Relaxed surfaces of Y3IrO6 (R-3)

Miller indices refer to the conventional cell with roughly a = 9.6 Å, c = 10.6 Å. A slab's termination, or an adsorbate's site, needn't be the most stable one. Unless it was free, the lattice is the bulk crystal's, which may come from another functional.

A (0001) slab (8 Ir, 48 O and 24 Y atoms), relaxed in r2SCAN+rVV10 with the first 36 atoms held:
80
Lattice="9.724 0 0 4.862 8.4212 0 0 0 27.5765" pbc="T T F"
O 3.735 1.381 11.213
O 6.66 2.544 11.213
O 4.191 4.496 11.213
Y 8.885 2.26 11.719
Y 13.048 6.564 11.719
Y 7.239 8.018 11.719
Ir 9.724 5.614 11.847
Y 5.701 0.547 11.975
Y 2.485 3.21 11.975
Y 6.4 4.664 11.975
O 7.926 0.263 12.481
O 1.127 1.426 12.481
O 5.533 6.733 12.481
O 8.513 4.188 12.812
O 11.564 5.278 12.812
O 9.095 7.376 12.812
Ir 0 0 13.463
O 5.491 1.045 14.114
O 3.022 3.143 14.114
O 6.073 4.233 14.114
O 9.053 1.689 14.444
O 13.459 6.996 14.444
O 6.66 8.158 14.444
Y 8.186 3.757 14.951
Y 12.101 5.211 14.951
Y 8.885 7.874 14.951
Ir 4.862 2.807 15.079
Y 7.347 0.403 15.207
Y 1.538 1.857 15.207
Y 5.701 6.161 15.207
O 10.395 3.926 15.713
O 7.926 5.877 15.713
O 10.851 7.04 15.713
O 3.651 1.381 16.044
O 6.702 2.471 16.044
O 4.233 4.569 16.044
O 7.919 0.333 7.744
O 1.191 1.396 7.744
O 5.476 6.692 7.744
O 8.566 4.075 8.076
O 11.636 5.381 8.076
O 8.97 7.386 8.076
Ir 0 0 8.611
Y 3.18 0.862 8.585
Y 7.388 2.323 8.585
Y 10.586 3.507 8.639
Y 4.018 5.236 8.585
Y 7.468 5.922 8.639
Y 11.118 7.414 8.639
O 5.477 1.19 9.12
O 3.154 3.083 9.12
O 5.955 4.148 9.12
O 9.17 1.68 9.668
O 13.408 7.102 9.668
O 6.593 8.061 9.668
Ir 4.862 2.807 10.198
O 10.362 3.882 10.868
O 7.904 5.927 10.868
O 10.905 7.033 10.867
Ir 9.734 5.629 16.777
O 1.206 1.414 17.318
O 5.467 6.617 17.326
O 7.785 0.373 17.391
O 8.686 4.293 17.928
O 11.416 5.35 17.934
O 9.097 7.229 17.899
Y 3.243 0.846 18.154
Y 7.355 2.5 18.164
Y 3.995 4.992 18.221
Ir 14.558 8.398 18.306
Y 10.642 3.201 18.496
Y 7.175 6.033 18.489
Y 11.411 7.533 18.64
O 3.188 3.014 18.992
O 5.892 4.141 19.003
O 9.167 1.781 19.206
O 13.4 6.951 19.221
O 6.651 8.003 19.205
Ir 5.08 2.198 19.631
O 5.682 0.564 20.168

A (11-23) slab (8 Ir, 48 O and 24 Y atoms), relaxed in r2SCAN+rVV10 with the first 31 atoms held:
80
Lattice="6.4779 0 0 0.8205 15.179 0 0 0 25.7439" pbc="T T F"
O 4.911 4.16 10.942
Y 0.399 5.431 11.046
O 2.352 1.611 11.344
Y 4.569 1.972 11.433
O 5.396 14.853 11.375
O 3.704 12.21 11.627
Y 3.178 14.493 11.684
Ir 5.657 12.853 11.821
Y 1.659 11.214 11.957
O 1.133 13.496 12.014
Y 5.926 8.555 12.209
O 1.664 8.916 12.297
O 5.919 10.854 12.266
Y 3.618 5.097 12.595
O 1.407 4.393 12.711
O 5.583 6.368 12.699
O 6.068 1.73 13.033
Ir 1.598 2.346 13.166
O 3.606 2.963 13.3
O 1.789 0.3 13.622
O 4.911 13.504 13.633
Y 6.877 14.775 13.738
O 2.352 10.955 14.035
O 4.575 9.018 14.066
Y 4.569 11.316 14.124
O 2.884 6.376 14.319
Y 2.358 8.658 14.375
Ir 4.837 7.018 14.512
Y 0.838 5.379 14.649
O 6.79 7.661 14.706
Y 5.105 2.72 14.9
O 3.246 11.697 7.878
O 1.243 13.254 7.903
O 5.76 9.889 8.301
Y 1.041 11.147 8.403
Ir 3.183 13.519 8.357
O 4.671 14.588 8.37
O 3.126 7.405 8.644
Y 5.297 7.84 8.837
O 5.331 5.594 8.86
O 3.699 2.965 9.041
Y 3.163 5.243 9.066
Ir 5.625 3.583 9.209
Y 1.824 1.917 9.319
O 1.141 4.104 9.283
Y 6.605 14.449 9.394
O 6.043 1.613 9.528
O 2.378 14.901 9.58
Y 4.352 10.955 9.715
O 2.18 10.203 10.006
O 6.311 12.207 9.984
O 6.881 7.555 10.376
Ir 2.402 8.172 10.469
O 4.391 8.814 10.615
O 2.606 6.133 10.976
O 0.832 3.073 14.933
O 5.078 5.003 14.931
O 4.84 0.54 15.349
Y 3.683 14.463 15.341
O 1.452 13.782 15.372
O 6.14 11.068 15.723
Ir 1.639 11.761 15.844
O 3.644 12.326 15.974
O 1.892 9.755 16.251
O 4.176 7.591 16.479
Y 3.596 5.386 16.557
O 1.553 5.017 16.679
O 3.695 3.212 16.812
Y 6.255 8.908 16.755
Y 1.43 2.765 16.942
O 2.058 0.613 17.048
Ir 4.05 1.194 17.165
Y 0.838 14.726 17.222
O 5.987 1.853 17.308
Y 5.262 12.084 17.479
O 5.148 14.348 17.483
O 0.933 12.554 17.673
Y 2.955 8.934 17.852
O 4.825 10.047 18.092
O 1.083 8.084 18.188

A (10-14) slab (10 Ir, 60 O and 30 Y atoms), relaxed in r2SCAN+rVV10 with the first 39 atoms held:
100
Lattice="9.724 0 0 0 11.6842 0 0 0 26.9951" pbc="T T F"
Y 6.4 2.212 11.298
Ir 0 3.16 11.438
Ir 0 9.002 11.438
Y 3.324 4.109 11.578
O 8.513 1.523 11.971
Y 7.239 5.506 11.98
O 8.597 7.361 11.987
O 1.84 2.571 12.273
O 1.798 8.478 12.309
O 5.533 4.06 12.357
O 5.491 9.827 12.353
Y 0.839 6.348 12.489
Y 4.023 8.065 12.717
O 9.053 10.354 12.848
O 3.022 0.159 12.933
O 9.095 4.586 12.853
O 3.064 5.935 12.897
O 6.073 1.206 13.234
O 5.989 7.053 13.219
Y 7.347 8.907 13.226
Y 1.538 10.305 13.628
Ir 4.862 5.411 13.767
Ir 4.862 11.253 13.767
Y 8.186 0.517 13.907
Y 2.377 1.915 14.309
O 3.735 3.769 14.316
O 3.651 9.616 14.301
O 6.66 4.887 14.638
O 6.702 10.663 14.602
O 0.671 0.468 14.687
O 0.629 6.236 14.682
Y 5.701 2.757 14.818
Y 8.885 4.474 15.046
O 4.233 0.995 15.182
O 7.926 2.344 15.226
O 4.191 6.762 15.178
O 7.884 8.251 15.262
O 1.127 3.461 15.548
O 1.211 9.299 15.564
O 1.791 4.005 7.667
O 5.42 5.394 7.725
Y 1.075 1.913 7.938
O 9.435 0.31 8.071
Y 3.962 3.771 8.073
O 3.131 1.592 8.264
O 8.898 5.849 8.307
O 2.96 7.337 8.352
Y 7.22 4.494 8.619
O 5.873 2.716 8.726
O 6.063 8.344 8.667
Y 1.356 5.774 8.866
Ir 4.792 6.778 9.106
Ir 4.836 1.015 9.166
Y 8.059 7.62 9.275
Y 2.469 9.034 9.633
O 3.783 10.931 9.604
O 3.61 5.158 9.697
O 0.616 7.77 9.912
O 6.605 0.352 9.974
O 6.581 6.135 10.005
Y 8.87 0.057 10.068
O 0.678 1.829 10.051
Y 5.737 9.943 10.167
O 7.993 9.56 10.477
O 4.163 2.208 10.595
O 7.903 3.764 10.61
O 4.221 8.166 10.565
O 1.094 10.622 10.792
Y 2.475 0.74 10.879
O 1.182 4.809 10.898
Y 2.491 5.344 15.455
Ir 0.031 1.785 16.126
Y 6.373 6.704 16.149
Ir 9.69 7.677 16.118
Y 3.325 8.581 16.145
O 8.505 5.998 16.679
Y 7.171 10.048 16.718
O 8.707 0.154 16.776
O 1.8 7.07 16.915
O 5.443 2.531 16.952
O 1.733 1.163 17.106
O 5.424 8.66 17.102
Y 0.841 10.648 17.163
Y 4.09 0.71 17.425
O 3.249 4.813 17.499
O 9.069 9.117 17.535
O 9.176 3.08 17.609
O 3.139 10.275 17.675
Y 7.301 1.726 17.775
O 6.087 11.625 17.838
Y 1.782 3.229 18.105
O 6.12 5.721 18.142
Ir 5.13 4.045 18.206
Y 8.365 4.918 18.584
O 3.707 2.479 18.722
Ir 4.157 8.829 18.726
Y 2.443 6.383 18.826
O 6.879 3.41 19.084
O 0.828 4.987 19.19
O 3.656 7.773 20.104

A (01-15) slab (12 Ir, 72 O and 36 Y atoms), relaxed in r2SCAN+rVV10 with the first 47 atoms held:
120
Lattice="9.724 0 0 4.862 14.4027 0 0 0 27.8644" pbc="T T F"
O 10.935 8.457 11.727
Y 7.347 13.176 11.762
Ir 4.862 4.186 12.043
O 7.884 7.395 11.971
O 1.84 0.977 12.114
Y 7.239 9.598 12.323
O 10.353 5.351 12.442
Y 10.563 10.581 12.36
O 13.375 14.318 12.358
O 4.191 6.052 12.62
Y 3.324 8.181 12.649
O 5.989 11.551 12.656
O 12.788 10.418 12.917
Ir 9.724 7.284 12.987
O 6.66 4.15 13.058
O 3.735 3.017 13.319
Y 6.4 6.387 13.325
O 5.533 8.516 13.355
O 9.095 9.217 13.533
O 6.073 0.25 13.617
Y 8.885 3.987 13.615
Y 2.485 4.97 13.652
Ir 4.862 10.382 13.932
O 7.884 13.591 13.861
O 11.564 7.173 14.003
Y 2.377 1.391 14.213
Y 5.701 2.375 14.249
O 8.513 6.111 14.248
O 10.353 11.547 14.332
O 10.851 3.345 14.546
O 4.191 12.248 14.51
Y 13.048 14.377 14.539
O 7.926 2.212 14.806
O 6.66 10.346 14.948
Ir 9.724 13.48 14.877
O 0.671 0.31 15.244
O 3.735 9.213 15.209
Y 6.4 12.583 15.215
O 4.233 1.011 15.422
O 6.073 6.447 15.506
Y 8.885 10.183 15.505
Y 12.209 11.166 15.541
Ir 9.724 2.176 15.822
O 3.022 5.384 15.751
O 11.564 13.37 15.893
Y 12.101 7.588 16.102
O 8.513 12.307 16.138
O 8.818 8.207 7.567
O 13.416 12.854 7.779
O 5.961 10.404 7.977
Ir 9.491 6.746 8.401
O 12.784 9.453 8.369
Y 7.984 10.111 8.649
Y 5.553 12.519 8.606
O 5.402 7.306 8.731
Y 12.186 11.541 8.732
O 11.394 6.135 9.216
Ir 4.876 9.246 9.241
O 7.782 12.281 9.174
O 10.172 10.428 9.44
O 8.692 5.051 9.477
Y 11.269 8.448 9.566
Y 3.93 6.105 9.777
O 1.266 2.28 9.898
Y 7.232 6.884 9.905
O 4.335 11.12 9.924
Ir 9.6 12.363 10.03
O 7.866 1.272 10.155
O 6.819 9.115 10.181
Y 7.391 3.354 10.448
Y 10.594 4.403 10.424
O 3.63 8.088 10.515
O 5.907 5.222 10.616
O 5.461 13.598 10.576
O 9.06 14.272 10.648
Y 3.229 1.922 10.788
O 3.151 4.199 10.891
O 11.557 12.34 10.966
Ir 9.72 1.113 11.092
O 5.513 2.373 11.307
Y 6.393 0.187 11.384
O 8.62 11.255 11.58
O 9.128 3.046 11.671
Y 13.75 12.22 11.781
O 5.417 3.362 16.132
Y 5.705 8.545 16.093
O 9.101 4.013 16.505
Y 8.176 6.134 16.462
O 10.822 9.621 16.458
Ir 4.865 5.24 16.77
O 1.707 2.166 16.945
O 7.884 8.386 16.902
Y 1.656 4.391 17.067
O 8.636 1.108 17.176
O 10.366 6.457 17.19
Y 7.201 2.965 17.32
O 4.277 7.168 17.285
O 6.017 12.569 17.309
Y 4.018 1.852 17.521
O 12.845 11.627 17.555
O 6.687 5.087 17.688
Ir 9.86 8.347 17.74
O 5.39 9.674 17.93
Y 0.848 0.195 17.982
O 3.631 4.065 17.951
Y 11.998 13.891 18.066
O 6.025 1.407 18.218
Y 8.376 12.489 18.39
O 2.959 0.171 18.494
O 9.231 10.181 18.47
O 11.697 8.386 18.559
Ir 4.861 11.542 18.639
Y 11.433 10.654 18.914
O 10.494 12.625 18.961
Y 7.217 9.335 19.149
O 13.974 13.414 19.135
Y 4.157 8.267 19.251
O 6.703 11.42 19.515
O 3.704 10.404 19.841
O 6.008 7.984 20.113

A (2-1-13) slab (8 Ir, 48 O and 24 Y atoms), relaxed in r2SCAN+rVV10 with the first 31 atoms held:
80
Lattice="6.4779 0 0 -0.8205 15.179 0 0 0 26.1671" pbc="T T F"
Y 6.056 4.972 11.121
Y 0.838 1.01 11.507
O 4.091 3.841 11.708
O 2.786 13.426 11.65
O 3.755 9.617 11.77
Ir 0.778 12.833 11.865
O 5.099 0.87 11.961
O 4.762 6.646 12.022
O 5.247 12.24 12.08
Y 1.537 9.476 12.223
Y 2.797 5.514 12.61
O 5.97 8.808 13.033
O 0.023 14.425 13.017
O 0.587 4.979 13.083
Y 4.285 14.072 13.134
Ir 4.017 8.161 13.211
Y 3.748 2.25 13.288
O 0.968 11.342 13.339
O 1.532 1.897 13.404
O 2.063 7.513 13.389
Y 5.236 10.807 13.812
Y 0.018 6.845 14.199
O 2.786 4.082 14.342
O 3.271 9.676 14.4
O 3.755 0.273 14.461
Ir 0.778 3.489 14.557
O 4.278 6.705 14.652
O 3.942 12.481 14.713
O 5.247 2.896 14.772
Y 1.537 0.132 14.915
Y 1.977 11.349 15.301
O 0.18 12.136 8.047
O 5.727 9.42 8.051
O 1.981 0.567 8.244
O 1.443 4.902 8.24
Ir 5.004 11.215 8.349
Y -0.501 14.296 8.546
Y 3.458 5.52 8.728
Y 1.195 10.132 8.846
Y 1.817 2.716 8.856
O 3.378 10.307 8.864
O 4.073 13.061 8.91
O 3.916 3.437 8.989
O 2.867 7.576 9.157
O 5.461 0.703 9.299
O 5.499 6.307 9.259
Ir 0.994 6.747 9.271
Y 2.693 14.857 9.681
Y 4.737 8.412 9.921
O 0.596 8.523 10.313
Ir 4.695 2.249 10.448
O 0.195 2.918 10.388
O 0.549 14.204 10.404
O 1.894 5.675 10.633
O 2.786 1.605 10.699
O 1.435 11.23 10.729
Y 3.665 11.681 10.696
O -0.163 10.78 15.747
O -0.004 5.063 15.832
Y 4.132 4.662 15.881
Ir 3.169 14.005 15.945
O 5.13 14.707 15.876
O 1.064 2.049 15.976
Y 3.025 8.089 16.001
O 1.19 13.336 15.999
O 0.668 7.808 16.119
Y 5.647 12.683 16.739
Y 5.375 1.611 16.807
O 3.357 0.33 17.119
O 2.749 6.127 17.078
O 2.005 9.917 17.065
Ir -0.094 9.433 17.281
O 3.467 12.464 17.322
O 3.871 3.2 17.419
Y 0.755 6.165 17.426
O 4.521 8.81 17.542
Y 2.144 1.906 17.833
O 5.685 11.068 18.323
Y 3.569 10.642 18.361
O 0.164 1.723 18.504
